Relaxed structures from a DFT study of an O vacancy holding one H in amorphous Ga-Zn oxide (Ga:Zn = 1:1)

They can include metastable forms and reference structures, such as a clean host or a free molecule. Learned potentials proposed many of the starting structures, and made any amorphous part.

A periodic cell (Ga36HO89Zn36, charge +1), relaxed in r2SCAN:
162
Lattice="12.6629 0 0 0 12.6629 0 0 0 12.6629" pbc="T T T"
Ga 1.289 5.182 0.096
O 12.016 12.051 0.065
O 0.956 6.991 0.211
Ga 0.569 10.682 0.332
O 6.544 1.584 0.394
Zn 7.67 12.498 0.407
Zn 2.336 0.484 0.494
O 9.25 0.937 0.525
Ga 3.63 9.939 0.459
O 3.537 1.998 0.569
O 2.315 11.193 0.577
Ga 12.29 7.892 1.099
Ga 10.876 0.423 1.16
O 11.928 1.951 1.228
O 7.912 3.874 1.272
O 0.449 4.173 1.438
O 8.877 6.377 1.376
Ga 7.008 6.26 1.451
Ga 7.701 9.49 1.518
Ga 9.548 4.598 1.608
O 0.384 9.483 1.711
O 7.072 11.196 1.689
O 4.1 6.451 1.989
O 6.56 8.083 1.961
O 1.414 0.596 2.23
Zn 6.879 2.571 2.205
O 3.815 9.352 2.179
Ga 3.82 2.211 2.372
O 11.577 6.903 2.418
Ga 0.664 2.362 2.458
O 5.148 3.422 2.491
O 9.308 9.205 2.48
Ga 4.897 7.939 2.724
O 10.488 12.213 2.728
O 4.304 0.466 2.91
O 10.558 4.203 3.032
Zn 12.281 5.179 3.006
Zn 9.797 7.336 3.014
Zn 1.855 9.337 2.953
O 2.362 3.019 3.103
Ga 4.599 5.046 3.117
O 6.408 5.66 3.12
Zn 6.122 12.239 3.092
O 7.311 1.161 3.519
Ga 10.131 10.525 3.47
Ga 2.6 12.615 3.468
Zn 9.106 0.418 3.863
O 2.541 10.827 4.049
O 12.612 2.486 4.194
O 8.908 6.386 4.377
O 1.389 8.11 4.354
Zn 4.328 10.167 4.39
O 4.824 8.23 4.548
O 5.987 10.983 4.55
Ga 7.53 5.261 4.56
O 11.507 10.024 4.576
O 8.88 11.267 4.634
Zn 10.132 3.302 4.698
O 8.072 3.521 4.723
O 3.713 5.257 4.69
O 0.64 5.249 4.798
Zn 1.609 3.446 4.874
Zn 2.286 6.523 5.052
Ga 12.466 8.543 5.133
O 2.299 0.58 5.161
Ga 6.979 2.099 5.184
Zn 12.272 1.011 5.275
O 10.216 1.337 5.315
O 11.204 7.249 5.402
O 5.264 2.555 5.464
Ga 7.486 10.516 5.547
O 7.712 8.664 5.728
Ga 6.113 7.71 5.808
Zn 9.265 7.439 5.944
Zn 1.847 11.451 5.851
Zn 3.828 1.385 5.976
Ga 11.981 5.683 6.028
O 6.541 5.916 6
Zn 4.419 4.23 6.186
O 10.775 4.32 6.263
O 0.112 12.172 6.343
O 7.597 0.86 6.43
O 2.662 3.098 6.458
Zn 11.395 10.744 6.454
H 2.949 10.383 6.63
Ga 9.409 0.626 6.853
O 2.513 7.101 6.946
O 12.605 9.192 6.934
O 4.592 12.571 7.005
Zn 3.398 8.741 7.292
O 7.153 10.972 7.295
O 9.997 11.615 7.34
O 5.33 8.247 7.394
Ga 9.791 4.747 7.746
O 9.336 6.573 7.73
Ga 6.342 12.612 7.674
O 8.257 3.804 7.822
Zn 6.832 5.066 7.826
O 12.282 6.163 7.796
O 5.039 4.342 7.979
Zn 0.57 0.176 8.123
O 0.276 2.144 8.127
Ga 1.856 3.056 8.089
Ga 3.756 11.42 8.245
Ga 12.453 7.952 8.277
Zn 6.596 9.541 8.508
O 9.706 1.3 8.599
Ga 2.301 6.389 8.605
O 2.392 12.508 8.796
O 1.677 4.685 8.918
Zn 5.274 6.892 8.908
O 6.46 1.32 8.95
Zn 5.146 2.711 8.972
O 3.2 9.742 8.986
Zn 8.095 2.339 9.101
O 5.413 11.32 9.137
Zn 11.317 2.265 9.21
Zn 10.258 11.904 9.22
Ga 9.395 7.541 9.286
O 3.134 2.551 9.386
O 10.705 4.289 9.374
O 11.068 8.412 9.433
O 1.08 7.463 9.536
Zn 12.55 5.082 9.581
O 6.884 6.045 9.592
O 8.158 8.833 9.564
O 12.118 12.323 9.566
O 3.696 6.321 9.778
O 5.667 8.523 10.049
Ga 2.816 0.933 10.202
Zn 3.403 4.429 10.433
Ga 4.123 9.272 10.502
O 8.205 3.498 10.837
O 9.357 6.468 10.848
O 10.136 10.814 10.783
O 5.173 3.459 10.945
Ga 9.659 4.656 10.898
Ga 5.629 11.918 10.851
Zn 6.58 4.761 11.006
Ga 11.365 9.493 10.961
Zn 8.335 10.214 10.992
O 4.453 0.656 11.054
Zn 7.013 7.604 11.07
Ga 12.408 0.392 11.184
O 11.476 1.982 11.153
Zn 1.461 8.057 11.317
O 7.364 11.844 11.273
O 1.508 0.851 11.449
O 0.198 4.466 11.425
O 0.482 9.788 11.369
O 4.684 10.577 11.764
O 3.334 8.387 12.004
Ga 5.02 2.082 12.165
O 3.009 5.021 12.237
O 6.193 6.202 12.433
O 8.004 8.858 12.425
Zn 8.341 2.486 12.505
Ga 11.924 3.234 12.503
Zn 9.45 7.499 12.543
O 11.065 8.45 12.487
O 10.333 4.24 12.592
Zn 4.139 6.5 12.631

A periodic cell (Ga36HO89Zn36, charge +1), relaxed in HSE06:
162
Lattice="12.6629 0 0 0 12.6629 0 0 0 12.6629" pbc="T T T"
Ga 1.284 5.183 0.097
O 12.023 12.053 0.065
O 0.951 6.989 0.209
Ga 0.564 10.678 0.327
O 6.544 1.578 0.387
Ga 3.615 9.932 0.446
Zn 7.667 12.493 0.397
Zn 2.346 0.479 0.486
O 9.265 0.907 0.492
O 3.551 1.991 0.559
O 2.307 11.185 0.561
Ga 12.291 7.891 1.096
Ga 10.878 0.418 1.159
O 11.927 1.947 1.233
O 7.947 3.821 1.277
O 0.446 4.167 1.43
O 8.864 6.365 1.378
Ga 7 6.302 1.457
Ga 7.709 9.496 1.522
Ga 9.547 4.591 1.609
O 0.385 9.479 1.702
O 7.081 11.196 1.692
O 4.124 6.46 1.995
O 6.557 8.103 1.976
O 1.429 0.595 2.222
Zn 6.862 2.566 2.2
O 3.799 9.343 2.158
Ga 3.815 2.217 2.359
O 11.578 6.902 2.408
Ga 0.665 2.348 2.458
O 5.138 3.426 2.493
O 9.31 9.21 2.482
Ga 4.89 7.96 2.726
O 10.483 12.211 2.725
O 4.305 0.475 2.895
O 10.551 4.211 3.039
Zn 12.276 5.175 3.001
Zn 9.801 7.333 3.008
Zn 1.852 9.338 2.957
O 2.357 3.014 3.088
Ga 4.611 5.053 3.119
O 6.421 5.649 3.107
Zn 6.124 12.241 3.094
O 7.313 1.166 3.526
Ga 10.13 10.527 3.471
Ga 2.612 12.617 3.457
Zn 9.105 0.411 3.873
O 2.551 10.833 4.04
O 12.626 2.472 4.19
O 8.9 6.401 4.377
O 1.378 8.116 4.361
Zn 4.328 10.175 4.436
O 4.836 8.245 4.546
Ga 7.531 5.272 4.556
O 11.502 10.022 4.576
O 5.986 10.994 4.56
O 8.877 11.26 4.633
Zn 10.109 3.322 4.711
O 8.06 3.533 4.736
O 3.72 5.264 4.684
O 0.634 5.247 4.803
Zn 1.61 3.44 4.864
O 2.317 0.581 5.143
Zn 2.274 6.519 5.058
Ga 12.458 8.545 5.14
Ga 6.981 2.101 5.184
Zn 12.244 1.014 5.278
O 10.207 1.343 5.321
O 11.203 7.25 5.407
O 5.27 2.548 5.461
Ga 7.484 10.523 5.552
O 7.706 8.675 5.74
Ga 6.115 7.717 5.812
Zn 1.846 11.467 5.831
Zn 3.836 1.38 5.973
Ga 11.979 5.687 6.029
O 6.552 5.932 5.993
Zn 9.258 7.436 5.952
Zn 4.413 4.215 6.178
O 10.773 4.331 6.271
O 0.12 12.18 6.346
O 7.601 0.867 6.431
O 2.656 3.094 6.458
Zn 11.404 10.752 6.452
H 2.979 10.392 6.615
Ga 9.407 0.628 6.859
O 2.508 7.097 6.95
O 12.591 9.185 6.94
O 4.597 12.57 7.012
Zn 3.396 8.731 7.303
O 7.153 10.981 7.297
O 10.005 11.624 7.339
O 5.329 8.244 7.393
O 9.342 6.573 7.739
Ga 6.344 12.618 7.672
O 8.27 3.813 7.835
Ga 9.8 4.752 7.758
Zn 6.839 5.062 7.818
O 12.283 6.165 7.793
O 5.05 4.34 7.966
Zn 0.575 0.179 8.132
O 0.283 2.144 8.133
Ga 1.857 3.056 8.088
Ga 3.761 11.424 8.248
Ga 12.442 7.948 8.279
Zn 6.595 9.537 8.502
O 9.708 1.303 8.598
Ga 2.282 6.381 8.6
O 2.402 12.512 8.795
O 6.463 1.327 8.938
O 1.663 4.68 8.908
Zn 5.263 6.888 8.916
Zn 5.144 2.718 8.976
O 3.204 9.749 8.981
Zn 8.101 2.342 9.1
O 5.411 11.316 9.137
Zn 11.323 2.256 9.22
Zn 10.266 11.911 9.222
Ga 9.389 7.534 9.294
O 3.13 2.554 9.386
O 10.707 4.291 9.382
O 11.062 8.396 9.441
O 1.074 7.463 9.529
Zn 12.549 5.079 9.587
O 6.871 6.041 9.592
O 8.15 8.821 9.571
O 12.115 12.351 9.577
O 3.679 6.309 9.761
O 5.655 8.521 10.049
Ga 2.821 0.936 10.198
Zn 3.403 4.431 10.439
Ga 4.121 9.28 10.496
O 8.215 3.497 10.845
O 9.348 6.458 10.849
O 10.136 10.795 10.768
Ga 5.623 11.908 10.848
O 5.175 3.46 10.95
Ga 9.665 4.651 10.906
O 4.46 0.656 11.042
Zn 6.589 4.759 11.012
Ga 11.357 9.479 10.963
Zn 8.338 10.203 11.001
Zn 7.006 7.602 11.06
Ga 12.418 0.402 11.195
O 11.497 1.992 11.164
Zn 1.454 8.055 11.312
O 7.349 11.824 11.275
O 1.52 0.844 11.443
O 0.197 4.47 11.432
O 0.467 9.781 11.372
O 4.668 10.579 11.759
O 3.328 8.392 11.987
Ga 5.028 2.075 12.155
O 3.001 5.028 12.241
O 6.197 6.207 12.442
O 8.004 8.849 12.437
Zn 8.354 2.47 12.509
Ga 11.929 3.241 12.517
Zn 9.448 7.487 12.545
O 11.063 8.438 12.486
O 10.343 4.25 12.597
Zn 4.137 6.497 12.643

A periodic cell (Ga36HO89Zn36, net moment 1 μB), relaxed in r2SCAN:
162
Lattice="12.6629 0 0 0 12.6629 0 0 0 12.6629" pbc="T T T"
Ga 1.287 5.185 0.097
O 12.013 12.047 0.067
O 0.958 6.995 0.22
Ga 0.568 10.682 0.34
O 6.541 1.563 0.4
Ga 3.604 9.933 0.404
Zn 7.623 12.473 0.381
Zn 2.335 0.498 0.507
O 9.244 0.866 0.476
O 2.311 11.213 0.518
O 3.535 2.012 0.585
Ga 12.314 7.911 1.128
Ga 10.86 0.404 1.161
O 11.904 1.939 1.242
O 7.955 3.776 1.273
O 0.431 4.16 1.418
O 8.856 6.369 1.379
Ga 6.983 6.34 1.463
Ga 7.722 9.504 1.524
Ga 9.535 4.59 1.604
O 0.418 9.498 1.737
O 7.071 11.196 1.702
O 4.169 6.494 1.988
O 6.555 8.131 1.978
O 3.754 9.357 2.116
O 1.41 0.569 2.24
Zn 6.86 2.54 2.217
Ga 3.808 2.231 2.39
O 11.581 6.893 2.411
Ga 0.649 2.33 2.466
O 5.143 3.435 2.501
O 9.323 9.2 2.491
Ga 4.876 8.043 2.739
O 10.469 12.212 2.738
O 4.301 0.484 2.916
O 10.55 4.219 3.031
Zn 12.283 5.166 3.006
Zn 9.807 7.322 3.018
Zn 1.913 9.389 3.01
O 2.329 3.023 3.092
Ga 4.639 5.085 3.118
O 6.462 5.63 3.101
Zn 6.056 12.166 3.126
O 7.261 1.116 3.529
Ga 10.132 10.523 3.49
Ga 2.62 12.589 3.476
Zn 9.058 0.398 3.858
O 12.568 2.524 4.182
O 2.574 10.849 4.157
O 1.386 8.104 4.349
O 8.933 6.362 4.384
Ga 7.573 5.211 4.536
O 4.878 8.146 4.562
O 11.516 10.039 4.589
O 5.956 10.898 4.561
O 8.871 11.254 4.65
Zn 10.13 3.296 4.686
O 8.079 3.466 4.7
O 3.72 5.248 4.678
O 0.652 5.245 4.792
Zn 1.611 3.43 4.876
Zn 4.285 10.1 4.994
O 2.242 0.699 5.102
Zn 2.304 6.529 5.061
Ga 12.48 8.559 5.146
Ga 6.961 2.066 5.189
Zn 12.186 1.074 5.27
O 10.149 1.336 5.315
O 11.221 7.249 5.383
O 5.26 2.567 5.472
Ga 7.471 10.492 5.552
O 7.76 8.642 5.716
Ga 6.189 7.635 5.785
Zn 9.302 7.428 5.946
Zn 1.758 11.627 5.859
Zn 3.803 1.409 5.968
Ga 11.991 5.681 6.015
O 6.584 5.835 5.979
Zn 4.438 4.253 6.19
O 10.782 4.317 6.251
O 7.555 0.829 6.446
O 12.653 12.28 6.364
O 2.664 3.126 6.474
Zn 11.378 10.761 6.468
Ga 9.368 0.601 6.861
O 2.565 7.088 6.948
O 12.555 9.192 6.95
H 2.405 10.741 7.002
O 4.537 12.564 6.951
Zn 3.586 8.713 7.136
O 7.12 10.942 7.303
O 5.48 8.087 7.427
O 9.951 11.59 7.361
Ga 9.812 4.732 7.747
O 9.341 6.555 7.734
Ga 6.263 12.57 7.683
O 8.281 3.778 7.822
Zn 6.868 5.053 7.828
O 12.27 6.163 7.784
O 5.056 4.363 7.992
Zn 0.58 0.201 8.142
Ga 1.862 3.085 8.108
O 0.284 2.174 8.162
Ga 3.616 11.379 8.153
Ga 12.45 7.947 8.284
Zn 6.598 9.483 8.485
O 9.698 1.291 8.601
Ga 2.337 6.422 8.613
O 6.429 1.308 8.946
O 1.694 4.716 8.923
Zn 5.302 6.816 8.94
O 3.213 9.634 8.9
O 2.368 12.526 8.879
Zn 5.144 2.725 8.984
Zn 8.076 2.315 9.097
O 5.311 11.339 9.079
Zn 11.311 2.26 9.224
Zn 10.253 11.907 9.23
Ga 9.403 7.519 9.295
O 3.138 2.578 9.41
O 10.721 4.289 9.377
O 11.072 8.397 9.454
Zn 12.568 5.108 9.582
O 6.93 6.005 9.623
O 1.058 7.426 9.55
O 8.17 8.811 9.571
O 12.102 12.361 9.581
O 3.705 6.322 9.821
O 5.684 8.508 10.05
Ga 2.811 0.963 10.241
Ga 4.113 9.24 10.44
Zn 3.398 4.433 10.461
O 8.223 3.47 10.842
O 10.125 10.805 10.788
Ga 5.582 11.907 10.79
Ga 9.67 4.639 10.901
O 9.386 6.456 10.861
O 5.181 3.46 10.968
Zn 6.602 4.742 11.046
Ga 11.354 9.487 10.978
Zn 8.318 10.207 10.981
O 4.442 0.661 11.083
Zn 7.025 7.597 11.073
Ga 12.405 0.416 11.203
O 11.455 1.997 11.175
O 7.316 11.821 11.241
Zn 1.45 8.055 11.315
O 0.21 4.467 11.419
O 0.473 9.785 11.375
O 1.488 0.93 11.483
O 4.651 10.561 11.703
O 3.323 8.373 11.961
Ga 5.021 2.079 12.183
O 3.015 5.023 12.269
O 6.201 6.215 12.438
O 8.023 8.856 12.435
Zn 8.358 2.44 12.502
Ga 11.932 3.246 12.523
O 11.072 8.461 12.519
O 10.35 4.265 12.598
Zn 4.131 6.526 12.638
Zn 9.467 7.487 12.554

A periodic cell (Ga36HO89Zn36, net moment 1 μB), relaxed in HSE06:
162
Lattice="12.6629 0 0 0 12.6629 0 0 0 12.6629" pbc="T T T"
Ga 1.279 5.188 0.098
O 12.019 12.05 0.069
O 0.953 6.994 0.217
Ga 0.564 10.679 0.339
O 6.544 1.564 0.394
Ga 3.593 9.926 0.397
Zn 7.626 12.474 0.372
Zn 2.347 0.489 0.502
O 9.257 0.852 0.455
O 2.305 11.202 0.512
O 3.551 2.002 0.575
Ga 12.314 7.909 1.124
Ga 10.863 0.403 1.159
O 11.908 1.935 1.247
O 7.974 3.753 1.283
O 0.428 4.157 1.412
O 8.85 6.36 1.38
Ga 6.98 6.354 1.465
Ga 7.727 9.505 1.525
Ga 9.535 4.587 1.607
O 0.418 9.492 1.728
O 7.081 11.195 1.697
O 4.184 6.496 1.992
O 6.557 8.137 1.98
O 3.749 9.341 2.1
O 1.426 0.569 2.233
Zn 6.847 2.543 2.213
Ga 3.804 2.232 2.377
O 11.581 6.891 2.402
Ga 0.653 2.316 2.468
O 5.132 3.437 2.502
O 9.322 9.205 2.492
Ga 4.88 8.048 2.738
O 10.463 12.21 2.732
O 4.302 0.488 2.899
O 10.542 4.221 3.038
Zn 12.278 5.162 3.003
Zn 9.809 7.322 3.012
Zn 1.909 9.385 3.013
O 2.328 3.019 3.078
Ga 4.643 5.087 3.12
O 6.466 5.622 3.091
Zn 6.064 12.17 3.121
O 7.267 1.125 3.533
Ga 10.13 10.525 3.488
Ga 2.631 12.589 3.468
Zn 9.06 0.392 3.869
O 2.58 10.853 4.141
O 12.586 2.51 4.18
O 8.925 6.374 4.381
O 1.372 8.108 4.355
Ga 7.568 5.226 4.535
O 4.894 8.159 4.554
O 11.509 10.035 4.586
O 5.967 10.915 4.565
O 8.873 11.248 4.649
Zn 10.105 3.317 4.702
O 8.065 3.482 4.713
O 3.723 5.253 4.673
O 0.643 5.243 4.799
Zn 1.612 3.427 4.867
Zn 4.296 10.114 4.99
O 2.261 0.693 5.089
Zn 2.292 6.526 5.068
Ga 6.963 2.068 5.189
Ga 12.47 8.559 5.152
Zn 12.166 1.075 5.274
O 10.143 1.343 5.322
O 11.217 7.249 5.388
O 5.264 2.559 5.466
Ga 7.472 10.498 5.557
O 7.753 8.652 5.731
Ga 6.185 7.648 5.791
Zn 1.764 11.626 5.842
Zn 3.811 1.401 5.964
Ga 11.987 5.686 6.018
O 6.594 5.856 5.976
Zn 9.291 7.423 5.953
Zn 4.429 4.235 6.184
O 10.779 4.328 6.26
O 7.561 0.837 6.447
O 0.002 12.282 6.361
O 2.658 3.119 6.475
Zn 11.386 10.77 6.462
Ga 9.367 0.604 6.867
O 2.56 7.08 6.954
O 12.542 9.185 6.953
H 2.408 10.744 7.009
O 4.542 12.566 6.961
Zn 3.573 8.707 7.149
O 7.124 10.952 7.305
O 5.474 8.088 7.43
O 9.961 11.601 7.359
O 9.349 6.557 7.745
Ga 6.266 12.574 7.683
O 8.291 3.79 7.835
Ga 9.818 4.738 7.759
Zn 6.87 5.051 7.82
O 12.269 6.168 7.782
O 5.067 4.354 7.979
Zn 0.583 0.199 8.147
Ga 1.862 3.082 8.107
O 0.29 2.171 8.165
Ga 3.62 11.387 8.157
Ga 12.44 7.945 8.286
Zn 6.597 9.479 8.478
O 9.701 1.294 8.6
Ga 2.319 6.412 8.61
O 6.434 1.314 8.934
O 1.678 4.711 8.912
Zn 5.291 6.821 8.949
O 3.217 9.648 8.902
O 2.377 12.535 8.877
Zn 5.141 2.728 8.988
Zn 8.083 2.318 9.095
O 5.312 11.338 9.08
Zn 11.319 2.25 9.234
Zn 10.262 11.914 9.231
Ga 9.398 7.515 9.303
O 3.133 2.583 9.413
O 10.721 4.289 9.384
O 1.054 7.429 9.542
O 11.067 8.383 9.463
Zn 12.564 5.105 9.587
O 6.916 6.005 9.62
O 8.163 8.802 9.575
O 12.101 12.385 9.591
O 3.691 6.308 9.804
O 5.674 8.511 10.055
Ga 2.817 0.966 10.239
Ga 4.112 9.253 10.437
Zn 3.399 4.433 10.467
O 8.23 3.473 10.849
O 10.127 10.789 10.774
Ga 5.579 11.899 10.789
Ga 9.675 4.635 10.907
O 9.377 6.447 10.862
O 5.183 3.46 10.971
Zn 6.608 4.742 11.046
Ga 11.348 9.475 10.981
Zn 8.322 10.198 10.987
O 4.451 0.663 11.07
Zn 7.017 7.595 11.067
Ga 12.417 0.424 11.214
O 11.478 2.005 11.186
O 7.304 11.804 11.245
Zn 1.445 8.055 11.31
O 0.201 4.475 11.428
O 0.46 9.78 11.38
O 1.501 0.916 11.48
O 4.636 10.567 11.702
O 3.319 8.379 11.949
Ga 5.03 2.073 12.174
O 3.004 5.029 12.27
O 6.204 6.215 12.444
O 8.024 8.849 12.442
Zn 8.367 2.436 12.509
Ga 11.936 3.252 12.536
O 11.07 8.45 12.518
O 10.351 4.263 12.604
Zn 4.129 6.52 12.648
Zn 9.465 7.479 12.555

A periodic cell (Ga36HO89Zn36, charge -1), relaxed in r2SCAN:
162
Lattice="12.6629 0 0 0 12.6629 0 0 0 12.6629" pbc="T T T"
Ga 1.292 5.179 0.1
O 12.032 12.045 0.053
O 0.95 6.986 0.204
Ga 0.581 10.675 0.34
O 9.253 0.835 0.436
O 6.551 1.553 0.405
Ga 3.613 9.937 0.416
Zn 7.614 12.461 0.36
Zn 2.337 0.503 0.5
O 2.318 11.22 0.509
O 3.545 2.01 0.58
Ga 10.867 0.396 1.14
Ga 12.329 7.915 1.129
O 11.896 1.941 1.233
O 7.983 3.74 1.266
O 0.431 4.158 1.42
O 8.851 6.366 1.373
Ga 6.974 6.368 1.471
Ga 7.73 9.51 1.521
Ga 9.541 4.591 1.591
O 0.444 9.493 1.739
O 7.079 11.201 1.7
O 4.191 6.523 1.999
O 6.555 8.151 1.984
O 3.758 9.378 2.128
O 1.41 0.593 2.229
Zn 6.858 2.542 2.219
Ga 3.812 2.239 2.387
O 11.582 6.886 2.396
Ga 0.652 2.35 2.454
O 5.143 3.449 2.485
O 9.33 9.194 2.487
O 10.461 12.207 2.718
Ga 4.883 8.083 2.782
O 4.291 0.492 2.917
O 10.549 4.233 3.026
Zn 12.291 5.167 3.014
Zn 9.815 7.314 3.019
O 2.336 3.04 3.081
Ga 4.644 5.103 3.119
O 6.476 5.616 3.091
Zn 1.941 9.416 3.054
Zn 6.031 12.149 3.13
O 7.246 1.106 3.522
Ga 10.133 10.521 3.485
Ga 2.604 12.606 3.485
Zn 9.045 0.39 3.842
O 12.57 2.568 4.165
O 2.532 10.891 4.182
O 1.376 8.096 4.345
O 8.934 6.354 4.38
Ga 7.574 5.203 4.533
O 5.948 10.872 4.547
O 4.888 8.089 4.585
O 11.517 10.036 4.579
O 8.869 11.248 4.641
Zn 10.114 3.303 4.673
O 8.074 3.456 4.683
O 3.715 5.237 4.678
O 0.668 5.26 4.79
Zn 1.64 3.455 4.87
O 2.218 0.738 5.101
Zn 2.348 6.57 5.091
Ga 12.476 8.556 5.144
Ga 6.955 2.056 5.184
Zn 12.173 1.128 5.251
O 10.12 1.346 5.291
Zn 4.316 10.192 5.305
O 11.213 7.242 5.355
O 5.26 2.58 5.453
Ga 7.463 10.48 5.54
O 7.761 8.632 5.714
Ga 6.185 7.616 5.803
Zn 1.713 11.645 5.844
Zn 9.3 7.426 5.942
Zn 3.791 1.429 5.967
Ga 11.995 5.681 5.996
O 6.594 5.807 5.981
Zn 4.463 4.266 6.196
O 10.786 4.314 6.239
O 12.571 12.341 6.338
O 7.548 0.828 6.447
O 2.68 3.147 6.479
Zn 11.377 10.778 6.453
Ga 9.365 0.59 6.844
O 12.513 9.176 6.949
O 4.524 12.587 6.927
O 2.614 7.114 6.974
Zn 3.629 8.785 7.111
H 1.946 10.951 7.229
O 7.118 10.934 7.293
O 9.927 11.574 7.353
O 5.532 8.01 7.474
Ga 9.834 4.731 7.747
O 9.34 6.551 7.734
Ga 6.234 12.548 7.677
O 8.298 3.783 7.831
Zn 6.889 5.068 7.841
O 12.249 6.162 7.765
O 5.08 4.359 8.002
Ga 3.575 11.266 8.031
Zn 0.648 0.154 8.112
Ga 1.878 3.085 8.114
O 0.321 2.145 8.164
Ga 12.441 7.936 8.285
Zn 6.568 9.467 8.471
O 9.714 1.291 8.581
Ga 2.362 6.433 8.621
O 6.43 1.29 8.944
O 1.697 4.725 8.899
O 2.435 12.517 8.868
Zn 5.155 2.72 8.989
Zn 5.297 6.792 8.977
O 3.128 9.585 8.963
O 5.282 11.299 9.047
Zn 8.082 2.298 9.077
Zn 11.341 2.242 9.2
Zn 10.276 11.903 9.21
Ga 9.394 7.514 9.296
O 3.15 2.591 9.43
O 10.746 4.284 9.373
O 11.066 8.393 9.459
Zn 12.589 5.136 9.586
O 1.02 7.362 9.569
O 8.16 8.805 9.57
O 12.127 12.354 9.553
O 6.948 5.998 9.65
O 3.7 6.3 9.86
O 5.669 8.503 10.075
Ga 2.843 0.944 10.225
Ga 4.099 9.249 10.449
Zn 3.404 4.417 10.488
Ga 5.574 11.884 10.749
O 8.237 3.456 10.836
O 10.133 10.807 10.776
Ga 9.68 4.629 10.887
O 9.413 6.449 10.86
O 5.199 3.452 10.979
Ga 11.355 9.484 10.98
Zn 8.322 10.207 10.961
O 4.465 0.654 11.083
Zn 6.616 4.736 11.066
Zn 7.018 7.604 11.084
Ga 12.432 0.404 11.178
O 11.468 1.981 11.158
O 7.308 11.812 11.217
Zn 1.465 8.056 11.303
O 0.234 4.446 11.416
O 0.475 9.777 11.375
O 1.508 0.926 11.466
O 4.663 10.56 11.716
O 3.32 8.373 11.986
Ga 5.035 2.065 12.185
O 3.027 5.014 12.299
O 6.204 6.217 12.447
O 8.035 8.859 12.433
Zn 8.37 2.42 12.492
Ga 11.936 3.232 12.504
O 11.073 8.469 12.529
O 10.365 4.266 12.586
Zn 9.474 7.483 12.551
Zn 4.125 6.54 12.656
